Relaxed surfaces of WRe2C2 (P63/mmc)

Miller indices refer to the conventional cell with roughly a = 2.9 Å, c = 15.5 Å. A slab's termination, or an adsorbate's site, needn't be the most stable one. Unless it was free, the lattice is the bulk crystal's, which may come from another functional.

A (10-10) slab with Re2 beyond the crystal's formula (C32Re34W16), relaxed in r2SCAN:
82
Lattice="2.8678 0 0 0 31.1074 0 0 0 26.3301" pbc="T T F"
Re 0 6.815 7.658
C 0 5.427 9.033
W 0 27.248 9.04
Re 0 8.81 9.141
W 0 11.628 9.098
Re 0 24.42 9.122
C 0 2.449 9.217
Re 0 14.455 9.161
C 0 17.927 9.182
C 0 20.921 9.155
Re 0 30.062 9.161
W 1.434 19.424 9.741
W 1.434 3.884 9.777
C 1.434 10.23 9.819
C 1.434 13.076 9.843
Re 1.434 22.22 9.819
C 1.434 25.813 9.775
C 1.434 28.66 9.805
Re 1.434 1.105 9.877
Re 1.434 16.632 9.863
Re 1.434 6.713 9.985
Re 1.434 24.422 11.444
C 1.434 2.484 11.529
W 1.434 11.652 11.53
Re 1.434 14.46 11.508
C 1.434 18.009 11.505
C 1.434 20.863 11.479
W 1.434 27.234 11.476
Re 1.434 30.039 11.493
C 1.434 5.325 11.553
Re 1.434 8.843 11.567
Re 0 1.077 12.328
W 0 3.895 12.343
Re 0 16.621 12.32
W 0 19.44 12.289
Re 0 22.256 12.275
C 0 25.791 12.296
C 0 28.659 12.332
Re 0 6.713 12.408
C 0 10.224 12.382
C 0 13.093 12.362
C 0 20.884 13.948
Re 0 24.394 13.922
C 0 2.449 13.998
C 0 5.317 14.034
W 0 11.667 14.042
Re 0 14.487 14.01
C 0 18.014 13.968
W 0 27.213 13.987
Re 0 30.031 14.002
Re 0 8.851 14.055
Re 1.434 1.068 14.837
C 1.434 13.098 14.825
Re 1.434 16.648 14.822
W 1.434 19.456 14.8
Re 1.434 22.264 14.763
C 1.434 25.782 14.777
C 1.434 28.623 14.801
W 1.434 3.874 14.854
Re 1.434 6.685 14.886
C 1.434 10.244 14.851
Re 1.434 24.394 16.345
C 1.434 2.448 16.525
Re 1.434 8.888 16.511
Re 1.434 14.475 16.467
C 1.434 18.032 16.487
C 1.434 20.878 16.511
Re 1.434 30.002 16.453
C 1.434 5.295 16.555
W 1.434 11.683 16.589
W 1.434 27.224 16.553
C 0 13.181 17.148
C 0 28.659 17.113
Re 0 1.045 17.169
Re 0 6.687 17.208
C 0 10.187 17.175
Re 0 16.653 17.169
W 0 19.48 17.232
Re 0 22.297 17.189
W 0 3.859 17.29
C 0 25.68 17.297
Re 0 24.292 18.672

A (10-10) slab with C2Re2 beyond the crystal's formula (C38Re38W18), relaxed in r2SCAN:
94
Lattice="2.8678 0 0 0 31.1074 0 0 0 25.5022" pbc="T T F"
W 1.434 11.668 7.41
Re 1.434 8.842 7.514
Re 1.434 14.489 7.512
Re 1.434 30.017 7.541
C 1.434 2.388 7.562
C 1.434 5.375 7.563
C 1.434 17.985 7.552
C 1.434 21.004 7.591
W 0 3.897 8.146
W 0 19.429 8.138
Re 0 6.679 8.238
C 0 10.244 8.16
C 0 13.091 8.159
Re 0 16.652 8.218
Re 0 1.112 8.254
Re 0 22.201 8.294
C 0 28.739 8.261
Re 0 8.859 9.844
W 0 11.669 9.839
Re 0 14.478 9.841
W 0 27.229 9.795
C 0 2.47 9.896
C 0 5.314 9.896
C 0 18.032 9.864
C 0 20.898 9.877
Re 0 24.359 9.888
Re 0 30.05 9.879
C 1.434 25.794 10.525
Re 1.434 1.085 10.705
W 1.434 3.898 10.702
Re 1.434 6.704 10.7
C 1.434 10.231 10.683
C 1.434 13.106 10.683
Re 1.434 16.632 10.672
W 1.434 19.444 10.669
Re 1.434 22.263 10.71
C 1.434 28.635 10.671
Re 1.434 8.846 12.339
W 1.434 11.669 12.338
Re 1.434 14.493 12.34
C 1.434 17.999 12.338
Re 1.434 24.401 12.305
W 1.434 27.21 12.286
Re 1.434 30.036 12.344
C 1.434 2.461 12.363
C 1.434 5.336 12.381
C 1.434 20.876 12.353
C 0 10.231 13.149
C 0 25.771 13.122
C 0 28.647 13.139
Re 0 1.071 13.158
W 0 3.897 13.216
Re 0 6.707 13.197
C 0 13.109 13.165
Re 0 16.614 13.162
W 0 19.439 13.164
Re 0 22.262 13.163
C 0 2.472 14.831
Re 0 8.844 14.793
W 0 11.663 14.833
Re 0 14.475 14.83
C 0 18.002 14.82
C 0 20.877 14.819
Re 0 24.403 14.802
W 0 27.21 14.8
Re 0 30.022 14.797
C 0 5.313 14.977
Re 1.434 1.058 15.624
Re 1.434 6.748 15.615
C 1.434 10.209 15.625
C 1.434 13.075 15.638
C 1.434 25.794 15.606
C 1.434 28.637 15.606
W 1.434 3.879 15.708
Re 1.434 16.63 15.661
W 1.434 19.439 15.664
Re 1.434 22.248 15.658
C 1.434 2.368 17.241
Re 1.434 8.906 17.208
Re 1.434 29.996 17.248
Re 1.434 14.455 17.284
C 1.434 18.016 17.343
C 1.434 20.863 17.343
Re 1.434 24.428 17.264
W 1.434 11.679 17.365
W 1.434 27.21 17.356
C 0 10.103 17.911
C 0 25.732 17.939
C 0 28.72 17.941
Re 0 1.09 17.961
C 0 13.122 17.951
Re 0 16.619 17.991
Re 0 22.265 17.989
W 0 19.439 18.092

A (10-10) slab with C2Re4 beyond the crystal's formula (C34Re36W16), relaxed in r2SCAN:
86
Lattice="2.8678 0 0 0 31.1074 0 0 0 27.9858" pbc="T T F"
Re 1.434 8.845 7.643
C 0 10.158 8.326
Re 0 6.788 8.381
C 0 5.405 9.861
Re 0 8.833 9.942
W 0 11.648 9.866
W 0 27.237 9.882
C 0 2.429 10.043
Re 0 14.452 9.991
C 0 17.932 10.008
C 0 20.926 9.987
Re 0 24.415 9.965
Re 0 30.047 9.996
W 1.434 3.89 10.605
W 1.434 19.433 10.568
C 1.434 25.807 10.621
C 1.434 28.651 10.645
Re 1.434 1.106 10.701
C 1.434 10.25 10.743
C 1.434 13.066 10.653
Re 1.434 16.641 10.685
Re 1.434 22.224 10.654
Re 1.434 6.703 10.762
Re 1.434 14.462 12.332
C 1.434 18.007 12.332
C 1.434 20.862 12.309
Re 1.434 24.421 12.29
W 1.434 27.227 12.316
Re 1.434 30.032 12.326
C 1.434 2.474 12.351
C 1.434 5.316 12.355
Re 1.434 8.847 12.414
W 1.434 11.662 12.365
Re 0 16.62 13.144
W 0 19.438 13.118
Re 0 22.257 13.116
C 0 25.788 13.144
Re 0 1.076 13.155
W 0 3.893 13.155
Re 0 6.713 13.213
C 0 10.231 13.215
C 0 13.103 13.187
C 0 28.657 13.167
C 0 2.451 14.819
C 0 5.319 14.842
Re 0 14.488 14.842
C 0 18.004 14.798
C 0 20.877 14.771
Re 0 24.395 14.772
W 0 27.214 14.83
Re 0 30.032 14.831
Re 0 8.85 14.87
W 0 11.669 14.867
W 1.434 19.446 15.621
Re 1.434 22.26 15.572
C 1.434 25.791 15.631
C 1.434 28.633 15.635
Re 1.434 1.076 15.66
W 1.434 3.881 15.67
Re 1.434 6.687 15.695
C 1.434 10.246 15.676
C 1.434 13.1 15.654
Re 1.434 16.645 15.654
C 1.434 20.857 17.243
Re 1.434 24.405 17.223
C 1.434 2.456 17.341
Re 1.434 8.883 17.332
Re 1.434 14.466 17.301
C 1.434 18.041 17.333
Re 1.434 30.001 17.285
C 1.434 5.3 17.365
W 1.434 11.675 17.417
W 1.434 27.217 17.381
C 0 28.679 17.943
Re 0 1.06 17.99
Re 0 6.693 18.021
C 0 10.181 17.999
C 0 13.175 17.978
Re 0 16.655 17.995
Re 0 22.275 18.044
W 0 3.87 18.104
W 0 19.46 18.12
C 0 25.703 18.125
Re 0 24.319 19.604
C 0 20.95 19.659
Re 1.434 22.263 20.343

A (10-10) slab with C2W beyond the crystal's formula (C40Re38W20), relaxed in r2SCAN:
98
Lattice="2.8678 0 0 0 31.1074 0 0 0 25.5022" pbc="T T F"
W 1.434 11.674 7.407
C 1.434 2.376 7.539
C 1.434 5.369 7.529
Re 1.434 8.854 7.504
Re 1.434 14.493 7.512
C 1.434 17.981 7.549
W 1.434 27.132 7.505
Re 1.434 29.993 7.515
C 1.434 20.996 7.579
W 0 3.872 8.106
W 0 19.42 8.133
Re 0 1.079 8.212
Re 0 6.664 8.202
C 0 10.247 8.155
C 0 13.093 8.161
Re 0 16.65 8.222
C 0 25.803 8.227
C 0 28.623 8.187
Re 0 22.186 8.302
Re 0 8.858 9.83
W 0 11.669 9.838
Re 0 14.479 9.843
Re 0 24.411 9.822
C 0 2.45 9.857
C 0 5.311 9.854
C 0 18.038 9.87
C 0 20.908 9.877
W 0 27.21 9.874
Re 0 30.01 9.855
Re 1.434 1.064 10.671
W 1.434 3.882 10.651
Re 1.434 6.699 10.667
C 1.434 10.224 10.678
C 1.434 13.104 10.683
Re 1.434 16.635 10.676
W 1.434 19.453 10.67
Re 1.434 22.287 10.714
C 1.434 25.768 10.69
C 1.434 28.662 10.71
C 1.434 2.447 12.32
C 1.434 5.322 12.322
Re 1.434 8.842 12.331
W 1.434 11.666 12.339
Re 1.434 14.491 12.341
C 1.434 18.004 12.338
Re 1.434 24.403 12.341
C 1.434 20.883 12.351
W 1.434 27.216 12.368
Re 1.434 30.041 12.353
Re 0 1.066 13.149
W 0 3.891 13.134
Re 0 6.705 13.161
C 0 10.224 13.151
C 0 13.104 13.164
Re 0 16.616 13.161
W 0 19.442 13.164
Re 0 22.265 13.171
C 0 25.785 13.18
C 0 28.661 13.182
C 0 2.445 14.792
C 0 5.34 14.812
Re 0 8.82 14.788
W 0 11.655 14.833
Re 0 14.473 14.826
C 0 18.003 14.819
C 0 20.884 14.824
Re 0 24.409 14.835
Re 0 30.043 14.831
W 0 27.226 14.852
Re 1.434 1.097 15.647
W 1.434 3.897 15.628
C 1.434 10.199 15.625
C 1.434 13.069 15.633
C 1.434 25.797 15.648
C 1.434 28.657 15.645
Re 1.434 6.696 15.68
Re 1.434 16.628 15.659
W 1.434 19.438 15.664
Re 1.434 22.249 15.673
Re 1.434 8.921 17.2
C 1.434 2.485 17.315
C 1.434 5.304 17.275
Re 1.434 14.457 17.28
C 1.434 18.014 17.341
C 1.434 20.861 17.348
Re 1.434 24.444 17.301
Re 1.434 30.029 17.29
W 1.434 11.687 17.369
W 1.434 27.235 17.396
C 0 10.112 17.923
Re 0 1.115 17.987
W 0 3.975 17.997
C 0 13.126 17.954
Re 0 16.615 17.99
Re 0 22.254 17.998
C 0 25.739 17.973
C 0 28.732 17.964
W 0 19.433 18.095

A (10-10) slab with Re6W beyond the crystal's formula (C34Re40W18), relaxed in r2SCAN:
92
Lattice="2.8678 0 0 0 31.1074 0 0 0 25.5022" pbc="T T F"
W 1.434 27.225 7.409
W 1.434 11.66 7.463
Re 1.434 14.523 7.542
Re 1.434 24.347 7.506
Re 1.434 30.115 7.506
C 1.434 5.256 7.59
Re 1.434 8.826 7.551
C 0 25.795 8.12
C 0 28.656 8.118
W 0 3.927 8.206
Re 0 6.693 8.235
C 0 10.227 8.197
C 0 13.077 8.181
Re 0 1.026 8.273
Re 0 16.497 8.332
Re 0 22.365 8.304
C 0 2.467 9.811
C 0 17.943 9.794
C 0 20.94 9.786
Re 0 24.411 9.838
W 0 27.232 9.826
Re 0 30.04 9.834
C 0 5.302 9.89
Re 0 8.847 9.878
W 0 11.661 9.894
Re 0 14.473 9.885
W 1.434 19.445 10.535
Re 1.434 1.09 10.671
W 1.434 3.882 10.702
Re 1.434 6.697 10.691
C 1.434 10.227 10.733
C 1.434 13.079 10.728
Re 1.434 16.627 10.704
Re 1.434 22.261 10.685
C 1.434 25.799 10.664
C 1.434 28.664 10.67
C 1.434 2.436 12.345
C 1.434 18.028 12.278
C 1.434 20.869 12.27
Re 1.434 24.409 12.324
W 1.434 27.228 12.325
Re 1.434 30.044 12.335
C 1.434 5.321 12.357
Re 1.434 8.835 12.367
W 1.434 11.655 12.42
Re 1.434 14.477 12.356
Re 0 16.631 13.146
W 0 19.452 13.082
Re 0 22.273 13.136
C 0 25.786 13.146
Re 0 1.064 13.167
W 0 3.879 13.177
Re 0 6.698 13.178
C 0 10.239 13.232
C 0 13.079 13.224
C 0 28.671 13.157
C 0 2.443 14.833
C 0 5.308 14.838
Re 0 8.847 14.817
Re 0 14.48 14.799
C 0 18.028 14.774
C 0 20.88 14.769
Re 0 24.411 14.811
W 0 27.226 14.8
Re 0 30.017 14.831
W 0 11.663 14.967
Re 1.434 16.634 15.618
W 1.434 19.447 15.608
Re 1.434 22.261 15.624
C 1.434 25.806 15.612
Re 1.434 1.067 15.668
W 1.434 3.875 15.677
Re 1.434 6.696 15.664
C 1.434 10.167 15.716
C 1.434 13.164 15.708
C 1.434 28.64 15.692
Re 1.434 8.743 17.198
Re 1.434 14.61 17.17
Re 1.434 30.081 17.229
C 1.434 18.031 17.321
C 1.434 20.88 17.305
Re 1.434 24.415 17.268
W 1.434 27.181 17.296
C 1.434 2.452 17.384
C 1.434 5.313 17.382
C 0 25.851 17.913
Re 0 0.992 17.996
Re 0 6.761 17.996
Re 0 16.584 17.96
W 0 19.448 18.04
Re 0 22.281 17.951
W 0 3.883 18.093
